Relaxed point defects in SrPd4Bi2 (P42/mnm)

Each is one defect in a periodic cell, named by the atoms that it adds and removes. Nearby atoms may have rearranged, and its site needn't be the most stable one. Unless it was free, the lattice is the bulk crystal's, which may come from another functional.

One interstitial H atom (Bi12HPd24Sr6), relaxed in r2SCAN with the lattice free:
43
Lattice="8.3563 0 0 0 8.3563 0 0 0 12.9787" pbc="T T T"
Sr 0.004 0.036 0.005
H 4.182 0.036 1.085
Pd 2.924 0.811 2.185
Bi 6.575 1.889 2.186
Pd 0.788 3.038 2.178
Sr 4.182 4.214 2.165
Pd 7.576 5.39 2.178
Bi 1.789 6.539 2.186
Pd 5.44 7.617 2.185
Sr 0.004 0.036 4.34
Pd 4.948 1.225 4.328
Pd 3.416 7.203 4.328
Bi 2.368 2.401 4.353
Pd 7.175 3.457 4.352
Pd 1.188 4.972 4.352
Bi 5.996 6.027 4.353
Pd 2.995 0.798 6.499
Bi 6.534 1.855 6.492
Pd 0.763 3.019 6.504
Sr 4.182 4.214 6.509
Pd 7.6 5.409 6.504
Bi 1.83 6.573 6.492
Pd 5.369 7.63 6.499
Sr 0.004 0.036 8.64
Pd 7.165 3.454 8.645
Pd 1.199 4.974 8.645
Pd 4.944 1.223 8.65
Bi 2.363 2.388 8.657
Bi 6.001 6.04 8.657
Pd 3.419 7.205 8.65
Pd 2.993 0.802 10.821
Bi 6.547 1.85 10.795
Pd 0.761 3.03 10.797
Sr 4.182 4.214 10.809
Pd 7.602 5.399 10.797
Bi 1.817 6.578 10.795
Pd 5.371 7.626 10.821
Pd 4.957 1.294 12.964
Bi 2.329 2.429 12.963
Pd 7.184 3.43 12.97
Pd 1.18 4.998 12.97
Bi 6.035 5.999 12.963
Pd 3.407 7.134 12.964
